Relaxed point defects in Ca6HfO8 (Fm-3m)

Each is one defect in a periodic cell, named by the atoms that it adds and removes. Nearby atoms may have rearranged, and its site needn't be the most stable one. Unless it was free, the lattice is the bulk crystal's, which may come from another functional.

One O vacancy (Ca24Hf4O31, charge +2), loosely relaxed in r2SCAN:
59
Lattice="0 9.5289 0 -9.5289 0 0 0 0 9.5289" pbc="T T T"
O -2.189 0 0.001
Hf -0.262 0.002 0.001
O -9.451 2.019 0.001
Ca -2.411 2.436 0.001
Ca -7.167 2.572 0.001
O -4.788 2.671 0.001
O -6.869 4.766 0.001
Hf -4.747 4.765 0.001
O -2.676 4.765 0
O -4.788 6.86 0
Ca -7.167 6.96 0.001
Ca -2.413 7.094 0.001
O -9.45 7.514 0.001
O -9.454 0.001 2.02
O -4.761 4.765 2.086
Ca -2.412 0.001 2.437
Ca -9.522 2.394 2.395
O -7.141 2.352 2.351
Ca -4.76 2.383 2.384
O -2.368 2.369 2.368
Ca -7.118 4.766 2.427
Ca -2.38 4.766 2.403
Ca -9.522 7.136 2.394
Ca -4.76 7.146 2.385
O -7.141 7.179 2.351
O -2.368 7.162 2.368
Ca -7.169 0.001 2.572
O -4.789 0 2.672
O -9.505 4.765 2.672
O -6.87 0 4.766
Hf -4.747 0.001 4.766
O -2.676 0.001 4.766
O -4.76 2.085 4.765
Ca -7.118 2.427 4.765
Ca -2.379 2.403 4.765
O -9.506 2.672 4.766
Hf -9.524 4.767 4.766
O -7.413 4.765 4.765
O -2.073 4.765 4.765
O -9.506 6.861 4.764
Ca -7.119 7.104 4.766
Ca -2.378 7.128 4.765
O -4.76 7.446 4.765
O -4.788 0.001 6.86
O -9.507 4.765 6.86
Ca -7.167 0.002 6.959
Ca -2.412 0.002 7.095
Ca -9.522 2.394 7.136
Ca -4.76 2.385 7.146
Ca -7.119 4.766 7.103
Ca -2.379 4.766 7.127
Ca -9.522 7.137 7.136
Ca -4.76 7.147 7.146
O -7.141 2.352 7.179
O -2.368 2.369 7.162
O -7.141 7.179 7.179
O -2.368 7.163 7.162
O -4.76 4.766 7.445
O -9.451 0.001 7.511

One O vacancy (Ca24Hf4O31), loosely relaxed in r2SCAN:
59
Lattice="0 9.5289 0 -9.5289 0 0 0 0 9.5289" pbc="T T T"
Hf -0.033 0.002 0
O -9.528 2.086 0.004
Ca -7.149 2.416 -0.001
Ca -2.385 2.392 -0.001
O -4.758 2.683 0.001
O -6.858 4.766 0.001
Hf -4.759 4.765 0.002
O -2.669 4.767 0.001
O -4.759 6.848 0
Ca -7.155 7.109 0.005
O -0.003 7.45 0.001
O -0.004 0 2.084
O -4.763 4.764 2.094
Ca -7.155 0.004 2.421
Ca -2.388 0 2.395
Ca -9.522 2.385 2.382
O -7.143 2.397 2.394
Ca -4.765 2.37 2.372
O -2.38 2.38 2.382
Ca -7.138 4.77 2.397
Ca -2.385 4.765 2.387
Ca -9.521 7.147 2.382
O -7.143 7.141 2.396
O -2.378 7.149 2.38
Ca -4.764 7.159 2.37
O -4.758 0.001 2.682
O -9.527 4.766 2.673
O -6.857 0 4.762
Hf -4.76 0.001 4.768
O -2.669 0.001 4.764
O -4.763 2.093 4.764
Ca -7.139 2.396 4.767
Ca -2.384 2.387 4.766
O 0.001 2.672 4.767
O -7.433 4.765 4.765
O -2.089 4.764 4.765
Hf 0.001 4.764 4.765
O -9.527 6.856 4.763
Ca -7.138 7.133 4.769
Ca -2.385 7.143 4.765
O -4.762 7.438 4.765
O -4.759 0.002 6.851
O 0.001 4.765 6.855
Ca -7.152 0.004 7.111
Ca -2.387 0.002 7.14
O -7.14 2.394 7.138
O -2.378 2.382 7.148
Ca -7.139 4.766 7.134
Ca -2.384 4.766 7.144
Ca -9.519 7.149 7.146
O -7.141 7.138 7.141
O -2.377 7.149 7.148
Ca -9.52 2.381 7.15
Ca -4.763 2.374 7.157
Ca -4.763 7.159 7.158
O 0 0 7.443
O -4.762 4.766 7.439
O -2.1 0.005 9.526
Ca -2.389 7.138 9.528

One O vacancy (Ca24Hf4O31, charge +1, atomic moments summing to 0.3 μB), loosely relaxed in r2SCAN:
59
Lattice="0 9.5289 0 -9.5289 0 0 0 0 9.5289" pbc="T T T"
O -2.133 0.005 0.003
Hf -0.15 0.003 0.004
O -9.505 2.063 0.004
Ca -2.401 2.417 0.002
Ca -7.167 2.479 0.001
O -4.779 2.679 0.005
O -6.868 4.766 0.003
Hf -4.755 4.764 0.001
O -2.675 4.768 0.003
O -4.778 6.851 0.003
Ca -7.168 7.051 0.002
Ca -2.399 7.117 0.004
O -9.506 7.474 0.002
O -9.507 0.005 2.066
O -4.768 4.766 2.089
Ca -2.402 0.001 2.419
Ca -9.528 2.393 2.393
O -7.148 2.377 2.375
Ca -4.766 2.376 2.38
O -2.379 2.377 2.378
Ca -7.133 4.767 2.416
Ca -2.39 4.765 2.398
Ca -9.526 7.145 2.389
O -7.147 7.157 2.376
Ca -4.764 7.156 2.378
O -2.378 7.153 2.38
Ca -7.17 0.002 2.488
O -4.78 0.002 2.678
O -9.523 4.769 2.675
O -6.869 0 4.77
Hf -4.758 0.004 4.764
O -2.677 0.003 4.768
O -4.765 2.091 4.769
Ca -7.131 2.413 4.765
Ca -2.387 2.398 4.766
O -9.521 2.67 4.77
O -7.429 4.765 4.768
O -2.085 4.768 4.767
Hf 0 4.761 4.766
O -9.525 6.853 4.766
Ca -7.134 7.116 4.766
Ca -2.392 7.137 4.768
O -4.769 7.445 4.769
O -4.778 0.003 6.851
O -9.524 4.767 6.858
Ca -7.168 0.004 7.055
Ca -2.4 0.003 7.12
Ca -0.001 2.391 7.146
Ca -7.133 4.769 7.119
Ca -2.39 4.766 7.137
Ca 0 7.144 7.143
O -7.149 2.378 7.156
Ca -4.767 2.379 7.159
O -2.381 2.378 7.155
O -7.149 7.158 7.157
Ca -4.768 7.157 7.158
O -2.38 7.155 7.156
O -4.767 4.768 7.442
O -9.504 0.003 7.471

One Hf vacancy (Ca24Hf3O32, charge -4), loosely relaxed in r2SCAN:
59
Lattice="0 9.5289 0 -9.5289 0 0 0 0 9.5289" pbc="T T T"
O -7.031 0 0.001
O -2.502 -0.001 0
Ca -7.236 2.293 0.002
Ca -2.295 2.293 0
O 0 2.501 0
O -4.764 2.689 0.001
O -6.841 4.764 0.001
Hf -4.766 4.765 -0.001
O -2.69 4.762 0
O -4.766 6.84 0
O -0.002 7.027 0
Ca -7.237 7.235 -0.001
O -4.767 4.764 2.098
Ca -7.238 0.001 2.295
Ca -2.295 0 2.293
Ca -4.766 2.337 2.339
Ca -0.002 2.294 2.294
Ca -7.191 4.766 2.34
Ca -2.341 4.764 2.339
Ca -4.764 7.191 2.338
Ca 0.001 7.235 2.293
O -7.138 2.394 2.395
O -2.395 2.393 2.393
O -7.135 7.137 2.392
O -2.392 7.135 2.392
O -0.002 0 2.512
O -4.764 -0.001 2.687
O -0.002 4.765 2.688
O -6.842 -0.001 4.763
Hf -4.766 -0.001 4.764
O -2.69 0.001 4.767
O -4.765 2.099 4.764
Ca -7.192 2.337 4.766
Ca -2.339 2.339 4.765
O -0.001 2.688 4.764
Hf -9.528 4.763 4.766
O -7.429 4.764 4.765
O -2.099 4.765 4.764
O -0.002 6.839 4.765
Ca -7.192 7.19 4.764
Ca -2.339 7.192 4.763
O -4.766 7.429 4.765
O -4.766 0 6.84
O -0.001 4.765 6.843
O -0.001 -0.001 7.017
O -7.138 2.391 7.137
O -2.394 2.392 7.136
O -7.136 7.134 7.135
O -2.393 7.135 7.135
Ca -4.766 2.338 7.191
Ca -0.002 2.292 7.236
Ca -7.191 4.763 7.191
Ca -2.339 4.763 7.189
Ca -4.765 7.19 7.19
Ca 0.001 7.234 7.236
Ca -7.236 9.527 7.237
Ca -2.296 9.528 7.236
O -4.765 4.765 7.43
Ca -2.297 7.236 9.527

One Hf vacancy (Ca24Hf3O32, charge -2, atomic moments summing to 1.7 μB), relaxed in r2SCAN:
59
Lattice="0 9.5289 0 -9.5289 0 0 0 0 9.5289" pbc="T T T"
Ca -7.192 2.338 0
Ca -2.339 2.337 0.001
O 0 2.432 0
O -4.767 2.68 0
O -6.848 4.762 0
Hf -4.764 4.764 0.003
O -2.68 4.765 0
O -4.764 6.847 -0.001
O -0.002 7.095 0
Ca -7.192 7.191 -0.001
Ca -2.34 7.19 0.001
O -2.434 9.528 0.002
O -4.766 4.764 2.098
Ca -7.194 0 2.337
Ca -2.341 0 2.339
Ca -0.002 2.338 2.338
Ca -0.002 7.192 2.338
O -7.145 2.386 2.387
Ca -4.766 2.361 2.361
O -2.388 2.387 2.387
Ca -7.169 4.765 2.36
Ca -2.362 4.765 2.361
O -7.144 7.143 2.386
O -2.389 7.142 2.388
Ca -4.766 7.168 2.36
O -0.003 0 2.457
O -4.765 0 2.681
O 0 4.766 2.68
O -6.847 -0.001 4.765
Hf -4.764 0.001 4.766
O -2.681 0 4.763
O -4.765 2.097 4.763
Ca -7.17 2.359 4.765
Ca -2.36 2.359 4.765
O -0.001 2.682 4.766
O -7.436 4.764 4.764
O -2.098 4.763 4.764
Hf -0.003 4.765 4.765
O -0.001 6.847 4.762
Ca -7.17 7.169 4.764
Ca -2.359 7.169 4.765
O -4.765 7.434 4.764
O -4.766 -0.001 6.85
O -0.001 4.762 6.849
O 0.001 0 7.072
O -7.143 2.387 7.142
O -2.388 2.385 7.143
O -7.143 7.141 7.142
O -2.387 7.142 7.142
Ca -7.19 -0.001 7.189
Ca -2.338 -0.001 7.191
Ca 0 2.336 7.19
Ca -4.765 2.36 7.168
Ca -7.169 4.764 7.168
Ca -2.361 4.764 7.168
Ca -4.765 7.168 7.167
Ca 0 7.19 7.19
O -4.765 4.764 7.437
O -7.098 0.001 9.527

One Hf vacancy (Ca24Hf3O32, atomic moments summing to 1.7 μB), loosely relaxed in r2SCAN:
59
Lattice="0 9.5289 0 -9.5289 0 0 0 0 9.5289" pbc="T T T"
O -7.358 0.124 0.014
Ca -7.042 2.443 0.01
O -4.809 2.691 0
O -6.888 4.758 0.002
Ca -7.26 7.125 -0.001
O -8.668 0.75 0.173
O -4.784 4.779 2.088
Ca -2.427 -0.001 2.293
O -2.362 2.395 2.348
Ca -0.038 7.144 2.304
Ca -7.208 0.024 2.412
O -7.165 2.419 2.384
Ca -4.781 2.402 2.404
Ca -7.164 4.798 2.389
Ca -2.386 4.782 2.352
O -7.177 7.181 2.372
Ca -4.79 7.18 2.362
O -2.413 7.152 2.381
Ca 0.001 2.327 2.491
O -0.032 9.527 2.48
O -4.83 0.031 2.675
O -0.008 4.707 2.664
O -6.891 0.036 4.769
Hf -4.785 0.008 4.762
O -2.721 0.025 4.76
O -4.781 2.13 4.766
Ca -7.134 2.418 4.764
Ca -2.415 2.382 4.755
O -0.008 2.652 4.753
O -7.453 4.781 4.767
O -2.105 4.763 4.758
Hf -0.026 4.783 4.757
O -0.019 6.832 4.757
Ca -7.186 7.173 4.761
Ca -2.391 7.18 4.756
O -4.796 7.462 4.761
O -0.015 4.7 6.849
O -4.836 0.027 6.851
Ca -0.023 2.325 6.999
O -0.047 9.512 7.048
Ca -7.21 0.01 7.113
Ca -4.788 2.396 7.126
Ca -7.176 4.793 7.147
O -2.419 7.147 7.132
O -7.198 2.397 7.172
O -2.37 2.392 7.168
Ca -2.389 4.779 7.164
Ca -0.044 7.139 7.207
O -7.179 7.175 7.153
Ca -4.792 7.174 7.156
Ca -2.433 9.522 7.223
O -4.791 4.773 7.437
O -2.477 0.052 9.519
Ca -2.596 2.285 9.525
O -2.706 4.733 9.523
Hf -4.772 4.819 9.527
O -4.822 6.869 9.524
O -0.016 7.03 9.51
Ca -2.349 7.256 9.52

One Hf vacancy (Ca24Hf3O32, charge +2, atomic moments summing to 1.6 μB), loosely relaxed in r2SCAN:
59
Lattice="0 9.5289 0 -9.5289 0 0 0 0 9.5289" pbc="T T T"
Ca -7.024 2.45 0.028
O -4.794 2.685 0.011
O -6.878 4.773 0.019
O -4.794 6.885 0.005
Ca -7.173 7.131 0.007
O -7.688 0.129 0.158
O -9.032 0.604 0.546
O -9.375 0.111 1.898
O -4.748 4.798 2.09
Ca -2.418 0.023 2.342
O -2.312 2.396 2.327
O -7.142 2.418 2.379
Ca -4.743 2.448 2.426
Ca -7.112 4.815 2.413
Ca -2.367 4.804 2.367
Ca -9.518 7.131 2.356
O -7.144 7.206 2.378
Ca -4.746 7.169 2.396
O -2.348 7.199 2.366
Ca -7.045 0.033 2.479
Ca -9.493 2.444 2.501
O -9.504 4.77 2.648
O -4.748 0.053 2.667
O -2.665 0.046 4.737
O -9.514 2.687 4.734
O -2.075 4.786 4.748
O -9.52 6.886 4.732
Hf -4.741 0.031 4.779
O -6.857 0.052 4.778
O -4.754 2.139 4.77
Ca -7.098 2.449 4.778
Ca -2.403 2.424 4.753
O -7.433 4.798 4.777
Hf 0.001 4.824 4.757
Ca -7.132 7.168 4.778
Ca -2.385 7.175 4.758
O -4.764 7.491 4.764
O -0.001 4.75 6.837
O -4.793 0.045 6.857
Ca -0.015 2.372 6.961
Ca -7.184 0.026 7.1
Ca -2.39 0.013 7.142
O -0.034 0.02 7.144
Ca -4.769 2.426 7.122
Ca -2.385 4.799 7.141
Ca -4.767 7.174 7.141
O -2.39 7.168 7.136
Ca -0.02 7.179 7.129
O -7.195 2.397 7.211
O -2.352 2.41 7.171
Ca -7.157 4.806 7.156
O -7.159 7.202 7.178
O -4.777 4.787 7.448
O -2.363 0.024 9.493
Ca -2.561 2.368 9.51
Hf -4.766 4.824 9.525
O -2.688 4.752 9.524
O -0.023 7.073 9.502
Ca -2.395 7.187 9.506

One Hf vacancy (Ca24Hf3O32, charge -3, atomic moments summing to 0.8 μB), loosely relaxed in r2SCAN:
59
Lattice="0 9.5289 0 -9.5289 0 0 0 0 9.5289" pbc="T T T"
O -2.475 -0.001 0.001
Ca -7.217 2.317 0
Ca -2.314 2.317 0.001
O -0.001 2.479 0.001
O -4.766 2.683 0
O -6.845 4.763 0
Hf -4.765 4.764 0.002
O -2.685 4.764 0
O -4.765 6.845 -0.001
O -0.002 7.048 -0.001
Ca -7.218 7.211 -0.001
Ca -2.315 7.211 0
O -4.765 4.764 2.096
Ca -7.22 0 2.318
Ca -2.314 0 2.319
Ca -0.002 2.314 2.316
Ca -0.002 7.216 2.315
O -7.141 2.39 2.39
Ca -4.766 2.351 2.351
O -2.391 2.39 2.39
Ca -7.178 4.765 2.352
Ca -2.351 4.765 2.351
O -7.141 7.14 2.389
O -2.391 7.139 2.39
Ca -4.766 7.179 2.35
O -0.002 0 2.51
O -4.765 0 2.682
O 0 4.766 2.683
O -6.844 0 4.764
Hf -4.765 0 4.765
O -2.685 0 4.765
O -4.765 2.096 4.763
Ca -7.18 2.35 4.765
Ca -2.352 2.351 4.765
O -0.001 2.684 4.766
O -7.435 4.764 4.765
O -2.099 4.763 4.765
Hf -0.002 4.764 4.764
O 0 6.844 4.763
Ca -7.179 7.178 4.764
Ca -2.35 7.178 4.764
O -4.765 7.433 4.765
O -4.766 0 6.847
O -0.001 4.762 6.846
O 0 -0.001 7.02
O -7.139 2.39 7.139
O -2.39 2.389 7.14
O -7.14 7.138 7.139
O -2.39 7.138 7.139
Ca -7.217 -0.001 7.21
Ca -4.765 2.35 7.177
Ca 0 2.312 7.214
Ca -7.179 4.764 7.178
Ca -2.352 4.764 7.177
Ca -4.765 7.177 7.177
Ca 0 7.214 7.213
Ca -2.312 9.528 7.211
O -4.765 4.764 7.435
O -7.058 0 9.528

One Hf vacancy (Ca24Hf3O32, charge +4), loosely relaxed in r2SCAN:
59
Lattice="0 9.5289 0 -9.5289 0 0 0 0 9.5289" pbc="T T T"
O -9.494 2.407 0.025
Ca -2.3 2.451 0.005
Ca -7.192 2.561 0.017
O -4.756 4.764 2.067
O -7.16 7.191 2.313
O -2.364 7.159 2.333
O -9.489 0.027 2.402
Ca -9.515 2.373 2.372
O -7.127 2.359 2.356
Ca -4.746 2.365 2.366
O -2.372 2.357 2.357
Ca -7.128 4.766 2.41
Ca -2.372 4.754 2.384
Ca -4.756 7.156 2.372
Ca -2.295 0.005 2.455
Ca 0.001 7.208 2.457
Ca -7.192 0.019 2.56
O -9.511 4.797 2.679
O -4.767 9.521 2.669
Ca -7.116 7.106 4.748
Ca -2.408 7.107 4.741
Hf -4.743 9.525 4.744
O -4.759 2.067 4.765
Ca -7.128 2.407 4.763
Ca -2.374 2.385 4.754
O -9.513 2.683 4.794
Hf -9.525 4.752 4.751
O -7.428 4.765 4.766
O -2.075 4.754 4.754
O -9.517 6.861 4.763
O -4.767 7.434 4.751
O -6.856 9.514 4.798
O -2.672 9.509 4.773
O -9.521 4.766 6.859
O -4.782 9.507 6.867
Ca -7.093 9.525 7.014
Ca -2.407 4.741 7.108
Ca -7.118 4.751 7.108
Ca -4.762 7.116 7.118
Ca -0.011 7.057 7.055
Ca -2.452 9.519 7.063
O -7.161 2.317 7.187
O -2.366 2.334 7.161
Ca -4.756 2.372 7.156
Ca -0.002 2.454 7.205
O -7.178 7.187 7.188
O -2.364 7.154 7.151
O -4.767 4.75 7.433
O -0.035 9.439 7.752
O -0.306 9.19 9.201
O -0.037 7.767 9.435
O -1.738 9.417 9.422
O -4.768 2.67 9.522
Hf -4.743 4.745 9.523
O -6.853 4.799 9.518
O -2.669 4.77 9.508
O -4.779 6.871 9.507
Ca -7.087 7.016 9.523
Ca -2.454 7.06 9.516

One Hf vacancy (Ca24Hf3O32, charge -1, atomic moments summing to 0.8 μB), relaxed in r2SCAN:
59
Lattice="0 9.5289 0 -9.5289 0 0 0 0 9.5289" pbc="T T T"
O -4.793 6.852 0.001
O -0.031 7.11 0.036
Ca -7.199 7.201 0.007
Ca -2.392 7.205 0.007
O -4.795 4.76 2.091
Ca -7.197 9.521 2.328
Ca -2.396 9.521 2.322
Ca -0.03 2.338 2.381
O -7.179 2.383 2.38
Ca -4.793 2.363 2.362
O -2.408 2.384 2.381
Ca -7.187 4.764 2.364
Ca -2.401 4.764 2.364
O -7.167 7.138 2.39
O -2.42 7.136 2.392
Ca -4.793 7.157 2.369
Ca -0.03 7.158 2.367
O -0.031 9.491 2.425
O -0.029 4.746 2.68
O -4.793 9.527 2.676
O -6.881 0.002 4.764
Hf -4.793 0.001 4.757
O -2.707 0.003 4.766
O -4.793 2.097 4.759
Ca -7.181 2.369 4.758
Ca -2.407 2.368 4.759
O -0.029 2.674 4.767
O -7.466 4.764 4.764
O -2.121 4.763 4.764
Hf -0.028 4.765 4.762
O -0.029 6.847 4.782
Ca -7.187 7.163 4.764
Ca -2.4 7.164 4.764
O -4.794 7.436 4.768
O -4.796 0.004 6.841
O -0.029 4.759 6.854
O -0.028 0.019 7.134
O -7.175 2.391 7.136
O -2.411 2.391 7.137
Ca -0.029 2.383 7.146
O -7.179 7.147 7.145
O -2.407 7.147 7.144
Ca -7.163 0.004 7.193
Ca -2.425 0.004 7.199
Ca -4.793 2.374 7.154
Ca -7.179 4.769 7.158
Ca -2.407 4.769 7.16
Ca -0.029 7.142 7.193
Ca -4.793 7.165 7.165
O -4.793 4.769 7.431
O -7.144 0.022 9.506
O -2.474 0.019 9.51
Ca -7.166 2.336 9.523
Ca -2.424 2.329 9.523
O -0.031 2.392 9.508
O -4.797 2.688 9.524
O -6.882 4.765 9.525
Hf -4.794 4.771 9.526
O -2.707 4.762 9.525

One Hf vacancy (Ca24Hf3O32, charge +1, atomic moments summing to 0.8 μB), loosely relaxed in r2SCAN:
59
Lattice="0 9.5289 0 -9.5289 0 0 0 0 9.5289" pbc="T T T"
O -7.209 0.092 0.008
O -8.583 0.552 0.007
Ca -7.057 2.428 0.004
O -4.822 2.684 0
O -6.901 4.766 0
Hf -4.786 4.804 0.003
Ca -7.19 7.139 0
O -4.8 4.781 2.089
O -2.372 2.392 2.344
Ca -2.419 9.526 2.317
Ca -7.186 0.019 2.421
O -0.005 0.022 2.411
O -7.196 2.405 2.362
Ca -4.794 2.412 2.411
Ca -7.174 4.792 2.391
Ca -2.41 4.779 2.365
O -7.189 7.179 2.363
Ca -4.794 7.169 2.387
O -2.415 7.151 2.383
Ca -0.046 7.164 2.393
Ca -0.019 2.353 2.525
O -4.812 0.031 2.673
O -0.023 4.74 2.666
O -6.878 0.037 4.769
Hf -4.779 0.014 4.762
O -2.707 0.022 4.764
O -4.786 2.124 4.765
Ca -7.14 2.419 4.765
Ca -2.425 2.387 4.762
O -0.017 2.669 4.768
O -7.465 4.788 4.765
O -2.109 4.767 4.764
Hf -0.028 4.787 4.757
O -0.034 6.852 4.764
Ca -7.184 7.18 4.763
Ca -2.425 7.17 4.762
O -4.807 7.463 4.763
O -4.815 0.029 6.856
O -0.026 4.738 6.854
Ca -0.025 2.361 7.007
Ca -7.179 0.015 7.114
O -0.019 0.008 7.115
Ca -4.796 2.412 7.118
Ca -7.174 4.791 7.139
O -2.418 7.147 7.141
Ca -0.05 7.147 7.134
Ca -4.795 7.165 7.137
O -7.202 2.4 7.171
O -2.373 2.391 7.181
Ca -2.415 4.777 7.161
O -7.191 7.178 7.164
Ca -2.431 9.523 7.207
O -4.803 4.778 7.443
O -2.387 0.017 9.52
Ca -2.605 2.293 9.528
O -2.716 4.737 9.528
O -4.832 6.872 9.527
O -0.061 7.069 9.521
Ca -2.447 7.234 9.526

One Hf vacancy (Ca24Hf3O32, charge +3, atomic moments summing to 0.9 μB), loosely relaxed in r2SCAN:
59
Lattice="0 9.5289 0 -9.5289 0 0 0 0 9.5289" pbc="T T T"
Ca -2.482 2.298 0.005
Ca -7.111 2.549 0.039
O -4.825 2.678 0
O -9.507 2.009 0.13
O -8.918 0.734 0.548
O -9.46 0.234 1.794
O -4.769 4.812 2.059
Ca -2.475 0.043 2.229
Ca -2.405 4.798 2.345
O -7.178 7.242 2.281
Ca -4.751 7.186 2.322
O -2.33 7.204 2.317
O -7.166 2.398 2.379
Ca -4.76 2.446 2.41
O -2.371 2.407 2.379
Ca -7.107 4.793 2.395
Ca 0 7.126 2.351
Ca -7.117 0.053 2.511
Ca -0.029 2.52 2.473
O -9.514 4.813 2.642
O -4.828 0.045 2.651
Hf -4.73 0.004 4.726
O -7.44 4.761 4.742
O -2.074 4.785 4.738
Hf -0.012 4.78 4.721
O -9.511 6.88 4.709
Ca -7.106 7.109 4.705
Ca -2.395 7.179 4.708
O -4.764 7.451 4.698
O -2.682 0.019 4.754
O -4.787 2.089 4.781
Ca -7.136 2.41 4.773
Ca -2.411 2.392 4.759
O -9.528 2.679 4.79
O -6.895 9.527 4.76
O -9.52 4.755 6.836
O -4.852 9.502 6.834
Ca -0.027 6.992 7.02
Ca -7.071 9.442 7.006
Ca -4.781 2.375 7.146
Ca -0.037 2.541 7.119
Ca -7.105 4.749 7.082
Ca -2.426 4.762 7.113
O -7.133 7.112 7.071
Ca -4.75 7.081 7.056
O -2.348 7.174 7.097
O -7.245 2.251 7.227
O -2.343 2.349 7.156
Ca -2.599 9.522 7.226
O -4.774 4.73 7.411
O -8.872 8.464 8.698
O -9.445 7.355 9.373
O -2.499 0.018 9.474
O -6.87 4.764 9.499
Hf -4.718 4.767 9.508
O -2.668 4.767 9.492
O -4.799 6.856 9.46
Ca -7.094 6.997 9.465
Ca -2.448 7.256 9.472

Hf in place of one Ca atom (Ca23Hf5O32), loosely relaxed in r2SCAN:
60
Lattice="0 9.5289 0 -9.5289 0 0 0 0 9.5289" pbc="T T T"
Hf -9.522 0.014 0.007
O -7.428 0.015 0.019
O -2.085 0.021 0.009
Ca -7.135 2.401 0
Ca -2.355 2.409 0.013
O -4.751 6.863 0
Ca -7.119 7.166 0.003
Ca -2.384 7.164 0.002
O -9.516 7.478 0.029
O -9.506 2.152 0.211
O -9.525 0.203 2.141
O -4.749 4.765 2.084
Ca -2.354 4.748 2.349
Ca -7.149 0.018 2.409
Ca -2.367 0.009 2.397
Hf -9.512 2.381 2.379
O -7.254 2.402 2.358
Ca -4.749 2.384 2.376
O -2.24 2.364 2.396
Ca -7.138 4.76 2.359
Ca -9.518 7.149 2.378
O -7.161 7.149 2.379
Ca -4.752 7.149 2.382
O -2.345 7.148 2.376
O -9.507 4.557 2.611
O -4.756 0.004 2.672
O -9.525 2.612 4.547
Ca -7.147 2.354 4.742
O -7.426 4.741 4.746
Hf -9.519 4.752 4.743
O -2.083 4.751 4.739
O -9.522 6.817 4.725
Hf -4.754 0.001 4.76
O -4.756 2.094 4.756
Ca -2.369 2.365 4.752
Ca -7.123 7.127 4.754
Ca -2.39 7.128 4.752
O -4.757 7.432 4.763
O -6.853 9.513 4.778
O -2.661 9.519 4.773
O -9.516 4.729 6.809
O -4.757 0 6.858
Ca -9.52 2.383 7.138
O -7.165 2.379 7.14
Ca -4.753 2.379 7.141
O -2.344 2.384 7.142
Ca -7.119 4.758 7.124
Ca -2.384 4.76 7.125
Ca -9.516 7.149 7.141
O -7.143 7.149 7.139
Ca -4.752 7.143 7.146
O -2.361 7.143 7.145
Ca -7.123 0.003 7.163
Ca -2.389 0.006 7.162
O -4.75 4.758 7.428
O -9.521 0.038 7.471
O -4.748 2.673 9.525
O -6.848 4.775 9.513
Hf -4.756 4.766 9.525
O -2.657 4.778 9.509

Hf in place of one Ca atom (Ca23Hf5O32, charge -2, atomic moments summing to 1.3 μB), loosely relaxed in r2SCAN:
60
Lattice="0 9.5289 0 -9.5289 0 0 0 0 9.5289" pbc="T T T"
O -7.429 0.001 0.004
Hf -0.001 0.025 0.022
Ca -7.175 2.398 0.02
Ca -2.352 2.4 0.021
Ca -7.149 7.156 0.002
Ca -2.374 7.159 0.002
O -9.523 7.44 0
O 0 2.144 0.059
O -9.528 0.069 2.137
O -4.762 4.771 2.076
Ca -7.175 0.025 2.397
Ca -2.353 0.024 2.395
O -7.182 2.386 2.374
Ca -4.765 2.383 2.381
O -2.346 2.378 2.381
Hf 0.001 2.384 2.375
Ca -7.175 4.74 2.363
Ca -2.352 4.739 2.361
O -7.154 7.142 2.38
Ca -4.765 7.148 2.382
Ca -0.001 7.148 2.378
O -2.376 7.152 2.374
O -0.001 4.699 2.615
O -4.766 9.524 2.674
Ca -7.176 2.366 4.733
Ca -2.353 2.368 4.734
O 0.001 2.62 4.691
Hf -0.004 4.739 4.729
Hf -4.762 0 4.753
O -4.765 2.084 4.768
O -7.433 4.759 4.761
O -2.104 4.764 4.753
O -0.004 6.853 4.755
Ca -7.152 7.136 4.751
Ca -2.378 7.138 4.752
O -4.764 7.422 4.769
O -6.859 9.512 4.78
O -2.669 9.511 4.784
O -9.524 4.759 6.84
O -4.763 9.527 6.86
O -7.156 2.379 7.147
Ca -4.765 2.384 7.146
O -2.374 2.385 7.137
Ca -0.001 2.382 7.14
Ca -7.149 4.758 7.134
Ca -2.375 4.757 7.133
Ca -4.766 7.147 7.147
O -2.39 7.141 7.147
Ca -0.002 7.146 7.142
O -7.143 7.151 7.137
Ca -7.152 0.007 7.155
Ca -2.377 0.005 7.155
O -0.003 0.005 7.44
O -4.763 4.769 7.419
O -2.099 0.007 9.527
O -4.763 2.678 9.522
O -6.865 4.783 9.505
Hf -4.773 4.761 9.525
O -2.676 4.784 9.508
O -4.762 6.869 9.524

Hf in place of one Ca atom (Ca23Hf5O32, charge -4), loosely relaxed in r2SCAN:
60
Lattice="0 9.5289 0 -9.5289 0 0 0 0 9.5289" pbc="T T T"
O -7.408 0.011 0.001
O -2.102 0.005 0.009
O -9.513 2.205 0.043
Ca -7.181 2.401 0.034
Ca -2.326 2.4 0.033
Hf -4.753 4.758 0.003
Ca -7.156 7.161 0.012
Ca -2.351 7.161 0.012
O -9.521 7.437 0.006
Hf -9.52 0.066 0.065
O -4.755 4.771 2.079
O -9.519 0.053 2.206
Ca -7.175 0.034 2.397
Ca -2.322 0.037 2.399
Hf -9.523 2.385 2.377
O -7.177 2.381 2.379
Ca -4.755 2.383 2.377
O -2.336 2.383 2.376
Ca -7.18 4.728 2.359
Ca -2.326 4.728 2.358
Ca -9.516 7.147 2.378
O -7.131 7.143 2.379
Ca -4.754 7.148 2.378
O -2.374 7.151 2.376
O -9.512 4.714 2.546
O -4.747 9.524 2.679
Ca -7.176 2.366 4.725
Ca -2.323 2.363 4.721
O -9.519 2.559 4.711
Hf -9.518 4.7 4.688
O -7.407 4.76 4.748
O -9.515 6.859 4.749
Ca -7.154 7.133 4.745
Ca -2.35 7.131 4.744
Hf -4.759 0.007 4.757
O -4.747 2.088 4.766
O -2.101 4.752 4.753
O -4.754 7.419 4.769
O -6.856 9.503 4.787
O -2.66 9.504 4.787
O -9.52 4.754 6.847
O -4.752 9.521 6.873
Ca -9.517 2.383 7.14
O -7.133 2.379 7.148
Ca -4.755 2.383 7.141
O -2.374 2.384 7.139
Ca -7.154 4.748 7.126
Ca -2.35 4.749 7.125
Ca -9.517 7.147 7.141
O -7.135 7.147 7.142
Ca -4.755 7.146 7.142
O -2.372 7.146 7.144
Ca -7.153 0.014 7.156
Ca -2.349 0.016 7.159
O -9.513 0.012 7.438
O -4.75 4.772 7.416
O -4.755 2.678 9.517
O -6.849 4.789 9.499
O -2.654 4.791 9.495
O -4.752 6.875 9.516
